Relaxed surfaces of Ba2InSb2F (P212121)

Miller indices refer to the conventional cell with roughly a = 7.8 Å, b = 8.0 Å, c = 12.1 Å. A slab's termination, or an adsorbate's site, needn't be the most stable one. Unless it was free, the lattice is the bulk crystal's, which may come from another functional.

A (012) slab (24 Ba, 12 F, 12 In and 24 Sb atoms), relaxed in r2SCAN+rVV10:
72
Lattice="7.9377 0 0 0 20.038 0 0 0 30.6563" pbc="T T F"
Sb 3.039 17.637 7.974
Ba 4.997 7.379 8.548
Sb 4.935 3.957 9.044
Sb 5.297 10.979 9.22
Ba 3.388 14.2 9.187
In 0.893 17.171 9.472
Ba 2.682 1.225 9.655
F 0.516 2.505 9.727
F 7.126 7.32 9.728
Sb 6.945 15.114 9.914
In 7.526 12.408 10.001
Ba 0.409 5.064 10.182
Ba 4.854 17.711 10.934
Sb 2.729 7.557 11.002
F 4.551 0.241 11.377
Ba 6.635 1.84 11.441
In 4.23 5.105 11.504
In 3.785 10.132 11.508
F 3.498 15.362 11.485
Ba 7.584 8.948 11.725
Sb 1.728 12.108 11.72
Sb 0.81 18.96 11.66
Sb 2.44 3.235 12.718
Ba 1.166 15.514 12.908
Ba 5.076 13.762 13.016
Sb 6.429 5.842 13.178
Ba 3.292 0.16 13.997
Sb 5.242 10.324 13.974
F 0.666 8.927 14.242
In 7.484 18.906 14.197
In 0.233 3.915 14.339
F 7.327 14.003 14.301
Sb 5.258 17.179 14.274
Ba 2.949 7.651 14.547
Sb 6.703 1.479 14.966
Ba 0.474 11.52 15.035
Ba 4.443 3.965 15.621
Sb 2.735 14.006 15.69
Ba 6.918 7.834 16.11
In 4.202 11.57 16.317
F 3.358 1.482 16.355
F 4.634 6.558 16.415
Sb 1.289 18.344 16.382
In 3.515 16.616 16.46
Sb 1.273 5.16 16.682
Ba 7.261 15.325 16.659
Sb 2.46 9.642 17.478
Ba 1.107 1.723 17.64
Ba 5.135 20.009 17.748
Sb 6.409 12.25 17.938
Sb 5.697 3.377 18.937
Ba 3.615 6.537 18.931
Sb 4.779 16.563 18.997
In 7.754 5.353 19.148
F 7.467 0.122 19.171
In 0.261 10.379 19.152
Ba 2.667 13.644 19.215
F 0.583 15.244 19.28
Sb 6.698 7.927 19.654
Ba 0.885 17.812 19.722
Ba 4.378 10.42 20.475
Sb 2.976 0.371 20.742
In 3.557 3.077 20.656
F 3.157 8.165 20.929
F 4.485 12.98 20.93
Ba 6.651 14.26 21.002
In 4.861 18.351 21.185
Sb 1.329 4.506 21.436
Ba 7.357 1.285 21.469
Sb 0.967 11.528 21.613
Ba 1.028 8.106 22.108
Sb 7.008 17.885 22.683

A (012) slab (24 Ba, 12 F, 12 In and 24 Sb atoms), relaxed in r2SCAN+rVV10:
72
Lattice="7.9377 0 0 0 20.038 0 0 0 29.6561" pbc="T T F"
Sb 2.758 7.743 7.854
Ba 4.39 17.754 8.154
Ba 7.07 1.55 8.709
Sb 1.399 12.109 8.733
Sb 1.007 18.68 8.696
F 4.98 0.075 8.798
Ba 7.512 8.907 8.892
F 3.523 15.495 8.921
In 3.841 5.473 9.038
In 3.301 10.21 9.009
Sb 2.404 3.182 9.658
Sb 6.407 5.771 10.047
Ba 1.146 15.366 9.987
Ba 4.878 13.728 10.253
Ba 3.481 0.187 11.062
Sb 5.189 10.316 11.139
In 0.224 3.898 11.343
F 0.55 8.879 11.327
Sb 5.612 17.178 11.26
In 7.908 18.869 11.33
F 7.28 13.909 11.424
Ba 2.848 7.692 11.717
Sb 6.82 1.41 12.065
Ba 0.472 11.568 12.093
Ba 4.482 3.943 12.662
Sb 2.75 14.071 12.955
Ba 6.863 7.766 13.147
F 3.404 1.613 13.388
F 4.589 6.568 13.422
In 3.827 16.676 13.443
In 4.148 11.599 13.493
Sb 1.6 18.385 13.638
Sb 1.242 5.162 13.678
Ba 7.47 15.388 13.748
Sb 2.4 9.636 14.583
Ba 1.139 1.764 14.726
Ba 5.107 0.142 14.931
Sb 6.369 12.307 15.073
Ba 3.502 6.556 15.908
Sb 5.569 3.559 16.018
Sb 5.211 16.781 15.978
In 7.796 5.268 16.213
In 0.18 10.345 16.163
F 0.62 15.375 16.234
F 7.373 0.293 16.268
Ba 2.894 14.178 16.509
Sb 6.719 7.873 16.702
Ba 0.513 18.001 16.994
Sb 2.851 0.495 17.591
Ba 4.441 10.375 17.563
Ba 6.817 14.252 17.939
F 3.311 8.034 18.233
In 3.939 3.075 18.326
F 4.519 13.064 18.329
In 4.193 18.045 18.313
Sb 1.643 4.766 18.396
Sb 1.22 11.627 18.517
Ba 7.449 1.719 18.594
Ba 0.909 8.216 19.403
Sb 2.439 16.173 19.609
Ba 5.115 6.577 19.669
Sb 6.373 18.761 19.998
In 7.27 11.733 20.647
In 7.81 16.47 20.618
F 7.492 6.449 20.735
Ba 3.544 13.036 20.765
Ba 3.101 0.355 20.947
F 1.011 1.83 20.858
Sb 5.368 9.835 20.923
Sb 4.975 3.263 20.96
Ba 0.421 4.19 21.502
Sb 6.726 14.2 21.802

A (011) slab (16 Ba, 8 F, 8 In and 16 Sb atoms), relaxed in r2SCAN+rVV10 with the first 19 atoms held:
48
Lattice="7.9377 0 0 0 14.4011 0 0 0 28.2614" pbc="T T F"
Sb 2.388 13.88 11.673
In 7.79 9.233 11.757
Ba 3.501 10.549 11.907
Ba 7.47 5.178 12.774
In 3.821 6.494 12.925
Sb 6.357 1.847 13.008
Sb 6.719 11.481 13.159
In 0.148 14.008 13.39
Sb 1.581 8.037 13.689
F 3.367 11.193 14.572
Ba 4.437 13.653 14.666
Ba 2.902 3.109 14.898
F 0.602 4.34 15.089
Sb 5.188 5.758 15.353
Ba 5.036 9.313 15.568
Ba 1.067 10.907 15.786
Sb 1.219 0.061 16.001
F 4.57 1.479 16.265
Ba 6.87 2.71 16.456
F 3.382 6.66 8.128
Ba 4.326 9.075 8.187
Sb 5.095 1.323 8.429
Ba 2.792 13.176 8.445
F 0.567 14.247 8.567
Ba 4.976 4.71 9.011
Sb 1.053 10 9.104
F 4.674 11.396 9.222
Ba 1.226 6.608 9.61
F 7.472 4.595 9.699
Ba 6.856 12.752 9.893
Ba 0.357 2.036 9.974
Sb 5.584 7.647 10.912
In 4.24 1.611 11.114
Sb 2.755 4.153 11.496
Ba 0.529 6.551 16.725
F 7.37 9.041 16.753
Sb 5.754 12.207 17.542
In 4.158 6.107 18.228
Sb 2.78 8.657 18.201
Sb 2.395 3.901 18.338
In 7.809 13.96 18.581
Ba 3.618 0.658 18.67
In 3.541 11.215 18.913
Ba 7.513 9.722 19.39
In 7.932 4.066 19.715
Sb 6.499 6.428 19.706
Sb 6.596 1.692 19.949
Sb 1.594 12.538 20.329

A (001) slab (8 Ba, 4 F, 4 In and 8 Sb atoms), relaxed in r2SCAN+rVV10:
24
Lattice="7.9377 0 0 0 8.0442 0 0 0 26.5439" pbc="T T F"
Sb 2.315 0.684 7.585
Ba 7.072 6.785 7.993
F 4.983 5.644 8.942
In 0.609 2.022 9.122
Ba 4.311 3.232 9.668
Sb 1.057 4.695 9.815
Ba 3.409 7.174 10.586
Sb 6.618 0.718 10.728
F 3.265 1.734 11.685
In 7.62 6.252 11.838
Sb 5.373 4.786 12.699
Ba 0.989 2.599 12.778
Ba 4.958 1.423 13.766
Sb 1.404 7.28 13.845
In 3.651 5.815 14.706
F 7.234 2.288 14.858
Sb 2.649 3.304 15.816
Ba 7.378 4.892 15.958
Sb 5.026 7.371 16.729
Ba 0.343 0.79 16.876
In 4.578 2 17.422
F 1.014 6.423 17.602
Ba 3.103 5.282 18.551
Sb 6.284 3.339 18.959

A (111) slab (24 Ba, 12 F, 12 In and 24 Sb atoms), relaxed in r2SCAN+rVV10 with the first 37 atoms held:
72
Lattice="11.3012 0 0 5.5752 13.2139 0 0 0 32.1309" pbc="T T F"
Ba 9.537 9.287 12.201
Sb 12.893 10.109 12.706
Ba 3.239 6.949 12.774
F 6.589 1.244 13.008
In 1.678 1.156 13.069
Sb 10.341 0.152 13.196
Sb 6.167 8.844 13.313
In 15.367 10.686 14.016
Ba 8.373 2.93 14.091
Sb 9.775 6.275 14.22
Ba 11.151 12.676 14.634
Sb 5.257 4.695 14.709
F 9.819 10.323 14.661
In 7.137 6.813 15.076
F 13.527 6.822 15.183
Ba 12.515 4.334 15.494
Sb 2.648 1.081 15.756
Ba 11.743 8.729 15.799
F 10.297 3.061 16.045
Ba 7.601 10.704 15.994
In 4.749 2.793 16.735
Ba 10.579 0.503 16.805
Sb 14.859 10.327 16.771
Sb 7.223 1.415 17.12
Ba 3.962 6.872 17.308
Sb 7.318 7.693 17.814
Ba 8.965 4.533 17.881
F 6.589 12.042 18.115
In 12.979 11.954 18.176
Sb 10.341 10.95 18.303
Sb 11.893 6.428 18.421
In 9.792 8.271 19.123
Ba 2.798 0.514 19.198
Sb 4.2 3.859 19.327
Ba 5.576 10.26 19.741
Sb 10.983 2.279 19.817
F 4.244 7.907 19.768
F 1.447 3.256 8.226
Ba 2.458 5.341 8.968
Sb 3.997 8.556 9.022
Sb 10.723 7.104 9.526
F 15.607 12.911 9.644
Ba 11.291 1.942 9.683
In 12.873 8.804 10.139
Ba 6.772 6.798 10.221
F 7.676 9.157 10.362
Sb 8.201 3.485 10.514
Ba 5.968 11.057 10.583
F 4.551 5.349 10.781
Ba 13.351 13.157 10.887
Sb 8.997 12.896 11.392
In 10.216 5.195 11.576
Ba 4.877 2.914 11.751
Sb 12.769 3.906 12.128
In 12.896 4.45 20.259
F 8.086 4.478 20.335
Ba 6.985 1.962 20.544
Ba 6.277 6.328 20.787
Sb 13.884 11.826 21.01
Ba 13.385 8.175 21.131
F 4.763 0.669 21.176
In 10.576 0.155 21.57
Ba 10.522 11.38 21.733
Sb 9.496 8.045 22.016
Ba 9.687 4.6 22.427
Sb 7.259 12.268 22.443
Ba 3.432 2.302 22.772
In 7.239 9.455 22.966
Sb 13.027 5.267 23.061
Sb 4.711 8.578 23.525
Sb 6.373 3.791 23.576
In 4.492 5.783 23.708

A (100) slab (16 Ba, 8 F, 8 In and 16 Sb atoms), relaxed in r2SCAN+rVV10:
48
Lattice="8.0442 0 0 0 11.945 0 0 0 30.8686" pbc="T T F"
Sb 3.119 5.272 7.762
Sb 0.705 9.302 7.963
Ba 6.314 6.682 8.377
F 2.562 1.485 9.03
Ba 4.798 2.577 8.975
In 2.298 7.325 9.403
In 6.715 10.185 9.591
F 6.527 4.427 9.696
Ba 1.027 3.531 9.906
Ba 2.363 11.304 10.437
Sb 4.645 8.624 10.697
Sb 7.144 0.659 10.937
Sb 0.809 6.647 11.791
Sb 3.357 2.585 12.237
Ba 5.536 5.407 12.29
F 1.614 10.492 12.86
Ba 7.149 9.477 13.118
In 5.74 1.443 13.294
In 1.703 4.585 13.541
Ba 3.111 8.471 13.895
F 5.688 7.468 14.016
Ba 1.527 0.632 14.516
Sb 7.343 3.439 14.613
Sb 4.824 11.349 15.065
Sb 3.22 5.377 15.803
Sb 0.701 9.411 16.256
Ba 6.518 6.605 16.353
F 2.357 1.495 16.853
Ba 4.934 2.498 16.974
In 6.341 10.557 17.328
In 2.304 7.416 17.575
Ba 0.895 3.504 17.751
F 6.43 4.52 18.009
Sb 4.687 8.558 18.631
Ba 2.508 11.379 18.578
Sb 7.236 0.674 19.078
Sb 0.9 6.631 19.932
Sb 3.4 2.652 20.171
Ba 5.681 5.331 20.432
Ba 7.017 9.503 20.962
F 1.517 10.399 21.172
In 1.329 4.213 21.278
In 5.746 1.352 21.465
F 5.482 7.458 21.839
Ba 3.246 8.549 21.894
Ba 1.73 0.71 22.491
Sb 7.34 3.329 22.906
Sb 4.925 11.244 23.107

A (101) slab (16 Ba, 8 F, 8 In and 16 Sb atoms), relaxed in r2SCAN+rVV10 with the first 18 atoms held:
48
Lattice="8.0442 0 0 0 14.3419 0 0 0 28.6017" pbc="T T F"
Ba 5.498 12.817 12.313
In 6.314 4.42 12.601
Sb 0.796 14.109 12.554
Sb 4.711 2.025 12.652
In 1.731 11.427 12.848
Sb 7.356 9.933 13.141
F 2.322 7.151 13.872
Ba 2.546 4.465 14.091
Ba 4.893 7.871 14.511
F 5.722 13.656 14.874
Ba 7.174 1.561 15.083
Sb 7.248 5.188 15.188
Sb 3.226 10.897 15.186
Ba 3.151 0.182 15.291
F 1.7 2.43 15.5
Ba 0.871 8.214 15.863
Ba 6.568 11.621 16.283
F 6.345 8.935 16.502
Ba 4.865 12.038 8.11
Sb 7.236 9.506 8.333
Sb 2.9 0.776 8.369
F 5.731 3.898 8.368
Ba 7.196 6.017 8.604
F 1.645 6.342 8.812
Ba 3.228 4.368 8.922
Ba 0.82 12.43 9.52
Ba 6.431 1.724 9.641
F 6.378 13.377 9.649
Sb 3.382 10.528 10.658
In 5.929 9.141 10.765
In 2.36 1.519 11.042
Sb 0.68 3.97 11.129
Sb 4.897 6.439 11.204
Ba 1.563 7.671 11.297
Sb 3.344 6.178 17.29
In 5.82 4.728 17.638
Sb 0.76 14.055 17.756
Sb 4.782 2.05 17.903
In 2.364 11.59 17.853
Ba 1.355 3.368 18.141
In 6.22 14.207 18.729
Ba 5.493 8.458 18.908
In 1.342 7.086 19.173
Sb 0.789 9.781 19.339
Sb 4.783 11.916 19.422
Sb 7.213 5.544 19.982
Ba 2.848 0.317 20.423
F 1.816 2.423 20.351

A (112) slab (24 Ba, 12 F, 12 In and 24 Sb atoms), relaxed in r2SCAN+rVV10 with the first 27 atoms held:
72
Lattice="11.3012 0 0 -0.1507 16.4431 0 0 0 27.8572" pbc="T T F"
In 7.253 0.34 11.748
F 0.863 0.442 11.717
F 9.669 12.441 12.004
Ba 0.291 10.573 12.591
Ba 11 14.687 12.71
Ba 2.647 1.708 13.271
Ba 8.814 5.938 13.267
Ba 3.811 8.339 13.449
Ba 7.451 12.39 13.39
Sb 3.407 11.79 14.012
Sb 7.167 8.963 14.185
Sb 8.072 15.877 14.28
Sb 10.832 3.194 14.407
Sb 4.049 4.848 14.432
Sb 0.441 7.571 14.369
Ba 6.789 2.607 15.041
Ba 4.702 15.001 15.097
F 4.571 1.226 15.169
In 1.411 5.094 15.414
F 7.802 5.069 15.517
In 9.641 9.105 15.609
In 10.324 0.757 15.742
Sb 10.191 11.906 15.662
Sb 1.346 15.771 15.679
F 6.438 13.002 15.822
In 1.527 12.9 15.853
F 4.094 8.558 16.109
F 3.935 16.334 7.975
Ba 5.6 14.491 8.735
Ba 5.251 1.917 9.04
Ba 8.196 5.89 9.308
Ba 3.224 9.897 9.39
Ba 1.672 16.28 9.36
Ba 9.451 12.262 9.502
Sb 8.699 15.933 9.475
Sb 1.531 12.864 9.8
Sb 2.376 3.392 9.973
Sb 9.709 8.752 10.1
Sb 5.124 7.062 10.174
Sb 6.07 11.512 10.19
F 10.086 5.076 10.917
Ba 10.393 2.396 11.134
Ba 1.015 6.457 11.096
In 7.1 8.983 11.278
F 2.096 8.917 11.391
Sb 7.031 3.297 11.524
In 3.802 12.973 11.523
In 4.448 4.646 11.607
Sb 4.407 15.815 11.6
Ba 6.041 6.709 16.616
Ba 5.416 10.763 16.709
Ba 3.179 2.067 17.464
Ba 9.547 4.46 17.567
Ba 8.241 14.227 17.583
Ba 1.826 8.427 17.696
Sb 9.071 7.899 18.105
Sb 1.467 5 18.3
Sb 2.509 11.948 18.362
Sb 9.696 1.076 18.497
Sb 6.224 3.787 18.584
Sb 4.821 15.677 18.587
In 6.943 1.131 18.819
F 10.301 13.678 19.013
Ba 1.036 15.214 19.134
F 1.858 1.072 19.195
In 4.04 5.422 19.265
Ba 10.447 11.104 19.25
In 4.814 13.071 19.42
In 6.971 9.031 19.555
F 0.701 9.331 19.629
Sb 4.476 8.041 20.041
Sb 7.135 11.789 20.026

A (110) slab (16 Ba, 8 F, 8 In and 16 Sb atoms), relaxed in r2SCAN+rVV10 with the first 20 atoms held:
48
Lattice="11.3012 0 0 0 11.945 0 0 0 26.5449" pbc="T T F"
F 4.571 10.43 11.214
Ba 11.151 6.573 11.477
In 4.066 4.51 11.769
Sb 8.223 8.516 11.799
Sb 6.167 2.544 11.922
In 10.324 10.483 11.952
Ba 3.239 0.601 12.245
F 9.819 4.457 12.508
Sb 1.497 9.401 12.889
Ba 4.853 8.442 12.995
Ba 7.601 5.372 13.55
Sb 9.775 0.609 13.84
Ba 0.442 3.503 14.218
In 7.137 1.462 14.383
Sb 3.558 5.363 14.414
F 2.226 1.515 14.476
F 6.589 7.488 14.895
In 1.678 7.435 14.988
Sb 5.257 11.336 14.958
Ba 8.373 9.476 15.154
Sb 4.03 0.556 8.083
Ba 1.543 5.259 8.077
Sb 9.364 5.128 8.436
Ba 6.212 3.359 8.524
In 1.602 1.147 9.089
F 7.755 1.49 9.061
Sb 10.816 11.226 9.251
F 1.277 7.27 9.402
Ba 2.659 9.456 9.515
Sb 4.775 6.477 9.73
In 7.614 6.765 9.676
Ba 6.748 11.351 10.04
Ba 9.557 2.418 10.716
Sb 1.574 3.421 10.869
Sb 10.317 6.513 15.607
Ba 1.285 11.369 15.764
Sb 7.291 3.4 16.531
Ba 3.834 2.635 16.588
F 10.407 10.356 16.856
In 9.951 4.113 17.112
Ba 5.564 6.424 17.229
In 5.099 10.045 17.407
Sb 2.693 8.569 17.52
Ba 8.82 0.482 17.615
Sb 0.47 2.243 17.822
F 4.252 4.528 17.984
Ba 10.684 8.403 18.421
Sb 7.374 9.287 18.693

A (203) slab (32 Ba, 16 F, 16 In and 32 Sb atoms), relaxed in r2SCAN+rVV10 with the first 44 atoms held:
96
Lattice="8.0442 0 0 0 33.7312 0 0 0 26.1749" pbc="T T F"
Ba 0.871 30.278 10.973
F 5.722 2.077 11.07
Sb 0.689 21.583 11.131
Ba 5.498 15.82 11.205
Ba 2.546 7.281 11.311
Sb 7.356 12.83 11.452
In 1.731 14.352 11.457
Ba 3.151 2.847 11.649
F 2.322 9.958 11.623
Ba 7.174 4.239 11.715
Sb 0.796 17.04 11.695
Sb 4.818 23.778 11.669
F 6.345 30.86 11.741
In 5.753 26.466 11.907
Sb 3.334 27.988 11.912
Ba 6.568 33.536 12.053
Sb 4.711 19.235 12.233
Ba 1.476 24.997 12.159
F 1.7 5.01 12.294
Ba 4.893 10.539 12.391
Sb 7.248 7.775 12.529
In 6.314 21.593 12.653
In 2.291 33.289 13.522
Sb 3.226 13.375 13.646
Ba 0.871 10.611 13.784
Sb 0.689 1.915 13.942
F 5.722 16.141 13.881
Ba 5.498 29.884 14.016
Ba 2.546 21.345 14.122
Sb 7.356 26.893 14.263
In 1.731 28.415 14.268
F 2.322 24.022 14.434
Sb 4.818 4.11 14.48
Ba 3.151 16.911 14.459
Ba 7.174 18.303 14.526
Sb 0.796 31.103 14.506
F 6.345 11.192 14.552
In 5.753 6.798 14.718
Sb 3.334 8.32 14.723
Ba 6.568 13.869 14.864
Ba 1.476 5.33 14.97
Sb 4.711 33.299 15.044
F 1.7 19.073 15.105
Ba 4.893 24.603 15.202
Sb 2.114 19.259 7.758
Sb 0.754 7.629 8.208
Ba 0.822 16.195 8.344
In 2.167 5.287 8.405
F 5.684 21.864 8.356
Ba 5.512 1.771 8.498
Sb 7.214 32.469 8.546
Sb 0.718 2.947 8.698
Sb 4.781 9.683 8.697
Ba 2.323 27.03 8.686
F 1.757 24.468 8.772
F 2.61 29.452 8.844
Ba 3.201 22.259 8.912
Sb 3.269 13.967 8.984
F 6.514 16.939 8.983
Ba 7.179 23.795 9.027
In 1.288 0.284 9.135
Ba 6.607 19.49 9.173
Sb 4.757 5.131 9.353
Ba 1.48 10.872 9.375
In 5.442 12.248 9.365
Sb 7.066 27.27 9.523
Ba 4.964 30.201 9.611
In 6.389 7.528 9.691
In 2.312 19.126 10.554
Sb 3.273 33.025 10.842
Sb 7.295 21.856 15.333
In 6.334 2.024 15.621
In 2.367 13.622 16.484
Ba 0.942 24.681 16.564
Sb 3.044 27.611 16.652
In 1.42 8.902 16.81
Ba 5.502 10.278 16.8
Sb 0.735 16.019 16.822
Ba 2.584 1.66 17.002
In 5.31 20.866 17.039
Ba 3.157 31.086 17.148
F 2.492 4.211 17.192
Sb 7.291 7.183 17.191
F 6.632 25.429 17.33
Ba 7.223 32.623 17.263
F 5.779 30.413 17.403
Sb 0.759 11.467 17.477
Sb 4.74 18.203 17.477
Ba 6.345 27.851 17.489
Sb 3.192 22.412 17.629
Ba 1.49 19.379 17.677
Ba 4.845 4.955 17.831
In 6.189 15.864 17.769
F 1.662 33.018 17.819
Sb 4.776 13.521 17.967
Sb 6.136 1.891 18.416
